Relaxed surfaces of SnVO4 (I41md)

Miller indices refer to the conventional cell with roughly a = 6.5 Å, c = 6.1 Å. A slab's termination, or an adsorbate's site, needn't be the most stable one. Unless it was free, the lattice is the bulk crystal's, which may come from another functional.

A (100) slab with H2O added as an adsorbate (2 H, 49 O, 12 Sn and 12 V atoms), relaxed in r2SCAN+U with the first 24 atoms held:
75
Lattice="8.9952 0 0 -0.434 8.9848 0 0 0 23.7124" pbc="T T F"
O 4.597 0.144 6
O -0.117 4.637 6.002
O 6.513 2.122 6.155
O 1.798 6.615 6.152
O 1.998 0.333 7.047
V 5.471 1.106 7.039
O 6.279 4.825 7.046
V 0.758 5.6 7.038
O 0.173 2.024 7.058
O 4.454 6.517 7.058
O 4.151 2.473 7.239
O 2.263 4.195 7.166
O 8.431 6.966 7.238
O 6.543 8.686 7.166
Sn 7.694 3.378 7.35
Sn 8.981 0.026 7.367
Sn 4.266 4.518 7.366
Sn 2.979 7.869 7.351
V 2.141 2.268 7.468
V 6.422 6.76 7.469
O 4.581 0.081 8.53
O -0.134 4.573 8.53
O 6.68 2.298 8.745
O 1.963 6.788 8.741
O 0.099 0.081 9.338
O 2.126 2.232 9.321
O 4.364 4.56 9.344
O 6.398 6.725 9.31
Sn 4.55 0.01 10.602
O 6.565 0.314 10.588
V 1.137 1.136 10.624
O 4.746 2.036 10.622
V 6.684 2.23 10.6
O 8.697 2.453 10.598
Sn 3.262 3.376 10.637
O 6.763 4.324 10.611
Sn -0.162 4.501 10.603
O 1.851 4.804 10.593
V 5.406 5.61 10.595
O 0.029 6.528 10.608
V 1.968 6.725 10.598
O 3.983 6.945 10.598
Sn 7.556 7.881 10.59
O 2.049 8.811 10.62
O 0.071 0.089 11.857
O 2.103 2.227 11.927
O 4.374 4.59 11.861
O 6.4 6.736 11.887
O 6.707 2.269 12.48
O 1.97 6.754 12.471
O 4.616 0.068 12.674
O -0.121 4.57 12.671
V 6.442 6.766 13.731
Sn 8.984 0.027 13.822
V 2.177 2.285 13.844
Sn 4.293 4.539 13.833
Sn 2.993 7.865 13.828
O 4.211 2.495 13.891
Sn 7.722 3.378 13.851
O 2.293 4.233 13.995
O 8.443 6.968 13.966
O 1.994 0.291 14.092
O 6.546 8.695 14.063
V 5.495 1.131 14.151
O 0.177 2.012 14.21
O 6.304 4.829 14.158
V 0.795 5.61 14.159
O 4.479 6.534 14.166
O 6.516 2.138 15.059
O 1.818 6.627 15.061
O 4.548 0.212 15.207
O -0.081 4.635 15.194
O 2.562 2.178 15.989
H 3.205 1.447 16.055
H 1.786 1.919 16.497

A (100) slab with H2O added as an adsorbate (2 H, 49 O, 12 Sn and 12 V atoms), relaxed in r2SCAN+U with the first 24 atoms held:
75
Lattice="8.9952 0 0 -0.434 8.9848 0 0 0 23.7124" pbc="T T F"
O 4.597 0.144 6
O -0.117 4.637 6.002
O 6.513 2.122 6.155
O 1.798 6.615 6.152
O 1.998 0.333 7.047
V 5.471 1.106 7.039
O 6.279 4.825 7.046
V 0.758 5.6 7.038
O 0.173 2.024 7.058
O 4.454 6.517 7.058
O 4.151 2.473 7.239
O 2.263 4.195 7.166
O 8.431 6.966 7.238
O 6.543 8.686 7.166
Sn 7.694 3.378 7.35
Sn 8.981 0.026 7.367
Sn 4.266 4.518 7.366
Sn 2.979 7.869 7.351
V 2.141 2.268 7.468
V 6.422 6.76 7.469
O 4.581 0.081 8.53
O -0.134 4.573 8.53
O 6.68 2.298 8.745
O 1.963 6.788 8.741
O 0.093 0.073 9.348
O 2.119 2.223 9.314
O 4.375 4.571 9.335
O 6.405 6.734 9.317
Sn 4.551 0.006 10.601
O 6.567 0.31 10.598
V 1.12 1.118 10.626
O 4.742 2.031 10.608
V 6.682 2.227 10.603
O 8.698 2.449 10.599
Sn 3.275 3.384 10.591
O 6.766 4.328 10.607
Sn -0.159 4.497 10.6
O 1.854 4.804 10.586
V 5.419 5.611 10.597
O 0.029 6.524 10.62
V 1.973 6.724 10.6
O 3.976 6.944 10.6
Sn 7.564 7.885 10.628
O 2.048 8.811 10.63
O 0.084 0.091 11.909
O 2.109 2.258 11.886
O 4.367 4.573 11.86
O 6.383 6.729 11.887
O 6.686 2.289 12.465
O 1.974 6.739 12.482
O 4.607 0.07 12.675
O -0.105 4.536 12.674
V 2.154 2.281 13.725
V 6.418 6.753 13.725
Sn 4.275 4.51 13.833
Sn 2.987 7.863 13.832
Sn 8.989 0.018 13.923
Sn 7.702 3.36 13.854
O 8.434 6.931 13.875
O 4.163 2.467 13.96
O 6.543 8.675 14.035
O 2.038 0.352 14.087
O 2.277 4.21 14.078
O 6.29 4.82 14.15
V 0.745 5.616 14.139
V 5.485 1.086 14.17
O 0.187 2.026 14.199
O 4.452 6.509 14.166
O 6.52 2.113 15.059
O 1.738 6.694 15.081
O 4.597 0.139 15.211
O -0.123 4.661 15.188
H 0.565 7.792 16.028
O -0.147 8.47 16.124
H 0.674 0.215 16.623

A (100) slab with H2O added as an adsorbate (2 H, 49 O, 12 Sn and 12 V atoms), relaxed in r2SCAN+U with the first 24 atoms held:
75
Lattice="8.9952 0 0 -0.434 8.9848 0 0 0 23.7124" pbc="T T F"
O 4.597 0.144 6
O -0.117 4.637 6.002
O 6.513 2.122 6.155
O 1.798 6.615 6.152
O 1.998 0.333 7.047
V 5.471 1.106 7.039
O 6.279 4.825 7.046
V 0.758 5.6 7.038
O 0.173 2.024 7.058
O 4.454 6.517 7.058
O 4.151 2.473 7.239
O 2.263 4.195 7.166
O 8.431 6.966 7.238
O 6.543 8.686 7.166
Sn 7.694 3.378 7.35
Sn 8.981 0.026 7.367
Sn 4.266 4.518 7.366
Sn 2.979 7.869 7.351
V 2.141 2.268 7.468
V 6.422 6.76 7.469
O 4.581 0.081 8.53
O -0.134 4.573 8.53
O 6.68 2.298 8.745
O 1.963 6.788 8.741
O 0.092 0.09 9.322
O 2.126 2.253 9.323
O 6.377 6.726 9.318
O 4.34 4.572 9.358
Sn 7.554 7.899 10.546
Sn 4.527 0.021 10.595
O 6.549 0.304 10.603
V 1.117 1.143 10.599
O 4.729 2.046 10.588
V 6.662 2.228 10.609
O 8.689 2.447 10.581
O 6.739 4.352 10.589
Sn -0.178 4.497 10.588
O 1.839 4.819 10.623
V 5.348 5.573 10.617
O 0.013 6.533 10.602
V 1.943 6.742 10.616
O 3.99 6.945 10.643
O 2.035 8.803 10.587
Sn 3.262 3.399 10.674
O 0.075 0.071 11.85
O 2.097 2.204 11.885
O 4.375 4.579 11.941
O 6.448 6.73 11.909
O 6.673 2.307 12.442
O 1.917 6.812 12.506
O -0.197 4.542 12.623
O 4.56 0.119 12.65
V 6.458 6.797 13.635
V 2.13 2.273 13.731
Sn 8.971 0.027 13.832
O 4.15 2.47 13.901
Sn 7.679 3.382 13.855
O 2.244 4.191 13.874
Sn 3.001 7.9 13.85
Sn 4.276 4.549 14.036
O 4.593 6.628 13.989
O 8.351 6.985 14.034
O 6.517 8.677 13.981
V 5.417 1.159 14.141
O 0.156 2.02 14.128
O 6.329 4.896 14.114
V 0.78 5.492 14.078
O 1.986 0.329 14.152
O 6.497 2.142 15.03
O 4.586 0.169 15.193
O -0.112 4.621 15.171
O 2.014 6.623 15.174
H 2.637 6.061 15.695
O 3.876 4.718 15.997
H 4.655 4.923 16.525

A (100) slab with NH3 added as an adsorbate (3 H, 1 N, 48 O, 12 Sn and 12 V atoms), relaxed in r2SCAN+U with the first 24 atoms held:
76
Lattice="8.9952 0 0 -0.434 8.9848 0 0 0 23.7124" pbc="T T F"
O 4.597 0.144 6
O -0.117 4.637 6.002
O 6.513 2.122 6.155
O 1.798 6.615 6.152
O 1.998 0.333 7.047
V 5.471 1.106 7.039
O 6.279 4.825 7.046
V 0.758 5.6 7.038
O 0.173 2.024 7.058
O 4.454 6.517 7.058
O 4.151 2.473 7.239
O 2.263 4.195 7.166
O 8.431 6.966 7.238
O 6.543 8.686 7.166
Sn 7.694 3.378 7.35
Sn 8.981 0.026 7.367
Sn 4.266 4.518 7.366
Sn 2.979 7.869 7.351
V 2.141 2.268 7.468
V 6.422 6.76 7.469
O 4.581 0.081 8.53
O -0.134 4.573 8.53
O 6.68 2.298 8.745
O 1.963 6.788 8.741
O 0.082 0.061 9.331
O 2.129 2.227 9.323
O 4.381 4.594 9.325
O 6.408 6.757 9.333
Sn 4.542 0.024 10.601
O 6.561 0.32 10.624
O 4.723 2.045 10.613
V 6.69 2.24 10.611
O 8.638 2.484 10.619
Sn 3.271 3.403 10.55
O 6.749 4.373 10.593
Sn -0.154 4.512 10.588
O 1.858 4.811 10.593
V 5.399 5.606 10.562
O 0.038 6.545 10.645
V 1.975 6.773 10.598
O 4.006 6.942 10.638
Sn 7.594 7.933 10.629
V 1.08 1.135 10.666
O 2.089 8.729 10.683
O 4.367 4.564 11.851
O 6.398 6.735 11.926
O 0.061 0.067 12.004
O 2.159 2.301 11.955
O 6.645 2.324 12.474
O -0.154 4.534 12.626
O 1.969 6.675 12.568
O 4.636 0.088 12.693
V 6.449 6.752 13.646
V 2.199 2.299 13.666
Sn 7.736 3.357 13.843
Sn 4.307 4.501 13.826
Sn 2.999 7.869 13.84
O 8.295 6.905 13.924
O 2.117 0.424 14.014
O 4.109 2.459 14.023
O 6.505 8.642 14.009
Sn 0.034 0.008 14.061
O 0.307 2.079 14.105
O 2.319 4.197 14.094
O 6.314 4.845 14.124
V 0.757 5.552 14.08
O 4.54 6.532 14.137
V 5.536 1.015 14.171
O 6.568 2.091 15.026
O 4.636 0.141 15.243
O -0.089 4.601 15.162
O 1.795 6.841 15.191
H 1.177 7.467 15.704
N -0.061 8.623 16.079
H 0.664 0.48 16.565
H 8.113 8.273 16.561

A (100) slab with NH3 added as an adsorbate (3 H, 1 N, 48 O, 12 Sn and 12 V atoms), relaxed in r2SCAN+U with the first 24 atoms held:
76
Lattice="8.9952 0 0 -0.434 8.9848 0 0 0 23.7124" pbc="T T F"
O 4.597 0.144 6
O -0.117 4.637 6.002
O 6.513 2.122 6.155
O 1.798 6.615 6.152
O 1.998 0.333 7.047
V 5.471 1.106 7.039
O 6.279 4.825 7.046
V 0.758 5.6 7.038
O 0.173 2.024 7.058
O 4.454 6.517 7.058
O 4.151 2.473 7.239
O 2.263 4.195 7.166
O 8.431 6.966 7.238
O 6.543 8.686 7.166
Sn 7.694 3.378 7.35
Sn 8.981 0.026 7.367
Sn 4.266 4.518 7.366
Sn 2.979 7.869 7.351
V 2.141 2.268 7.468
V 6.422 6.76 7.469
O 4.581 0.081 8.53
O -0.134 4.573 8.53
O 6.68 2.298 8.745
O 1.963 6.788 8.741
O 0.091 0.078 9.348
O 2.116 2.223 9.315
O 4.374 4.572 9.333
O 6.405 6.737 9.316
Sn 4.55 0.007 10.602
O 6.566 0.312 10.604
V 1.118 1.119 10.631
O 4.74 2.032 10.605
V 6.681 2.228 10.604
O 8.697 2.451 10.606
Sn 3.274 3.385 10.586
O 6.767 4.329 10.603
Sn -0.157 4.501 10.6
O 1.856 4.805 10.587
V 5.421 5.61 10.591
O 0.03 6.528 10.614
V 1.972 6.728 10.599
O 3.976 6.945 10.603
Sn 7.567 7.89 10.627
O 2.048 8.808 10.627
O 0.088 0.086 11.919
O 2.116 2.253 11.884
O 4.368 4.571 11.857
O 6.388 6.728 11.878
O 6.676 2.299 12.465
O 1.961 6.747 12.484
O 4.596 0.077 12.678
O -0.114 4.557 12.671
V 2.162 2.281 13.719
V 6.41 6.753 13.71
Sn 7.705 3.37 13.846
Sn 4.27 4.512 13.828
Sn 2.979 7.866 13.836
Sn 8.986 0.028 13.941
O 8.423 6.938 13.91
O 4.171 2.468 13.969
O 6.527 8.672 14.027
O 2.037 0.354 14.12
O 2.277 4.197 14.072
V 0.742 5.627 14.149
V 5.486 1.086 14.171
O 0.194 2.047 14.156
O 6.283 4.821 14.155
O 4.451 6.513 14.16
O 6.537 2.102 15.061
O 1.765 6.661 15.074
O 4.604 0.137 15.219
O -0.125 4.657 15.196
N -0.331 8.748 16.192
H 0.313 7.974 16.347
H 0.478 0.6 16.623
H 7.764 8.541 16.609

A (100) slab (48 O, 12 Sn and 12 V atoms), relaxed in r2SCAN+U with the first 24 atoms held:
72
Lattice="8.9952 0 0 -0.434 8.9848 0 0 0 23.7124" pbc="T T F"
O 4.597 0.144 6
O -0.117 4.637 6.002
O 6.513 2.122 6.155
O 1.798 6.615 6.152
O 1.998 0.333 7.047
V 5.471 1.106 7.039
O 6.279 4.825 7.046
V 0.758 5.6 7.038
O 0.173 2.024 7.058
O 4.454 6.517 7.058
O 4.151 2.473 7.239
O 2.263 4.195 7.166
O 8.431 6.966 7.238
O 6.543 8.686 7.166
Sn 7.694 3.378 7.35
Sn 8.981 0.026 7.367
Sn 4.266 4.518 7.366
Sn 2.979 7.869 7.351
V 2.141 2.268 7.468
V 6.422 6.76 7.469
O 4.581 0.081 8.53
O -0.134 4.573 8.53
O 6.68 2.298 8.745
O 1.963 6.788 8.741
O 0.086 0.079 9.341
O 2.116 2.235 9.315
O 4.366 4.572 9.34
O 6.395 6.729 9.315
Sn 4.546 0.008 10.605
O 6.562 0.311 10.605
V 1.124 1.125 10.605
O 4.739 2.034 10.606
V 6.676 2.231 10.606
O 8.699 2.452 10.605
Sn 3.27 3.387 10.605
O 6.759 4.33 10.605
Sn -0.167 4.501 10.605
O 1.848 4.805 10.604
V 5.407 5.614 10.605
O 0.024 6.527 10.606
V 1.963 6.726 10.605
O 3.98 6.945 10.605
Sn 7.551 7.879 10.605
O 2.044 8.82 10.606
O 0.085 0.08 11.87
O 2.117 2.236 11.895
O 4.365 4.572 11.87
O 6.396 6.729 11.895
O 6.682 2.299 12.465
O 1.963 6.787 12.468
O 4.583 0.079 12.682
O -0.132 4.571 12.681
V 2.144 2.265 13.742
V 6.424 6.758 13.741
Sn 8.983 0.023 13.844
Sn 4.268 4.516 13.844
Sn 7.697 3.375 13.862
Sn 2.981 7.866 13.861
O 4.153 2.471 13.972
O 2.265 4.191 14.046
O 8.433 6.963 13.972
O 6.545 8.685 14.044
O 2.001 0.33 14.164
V 5.473 1.103 14.174
O 0.176 2.022 14.152
O 6.281 4.823 14.163
V 0.76 5.597 14.173
O 4.457 6.515 14.152
O 6.515 2.119 15.056
O 1.799 6.612 15.058
O 4.599 0.141 15.213
O -0.115 4.633 15.209
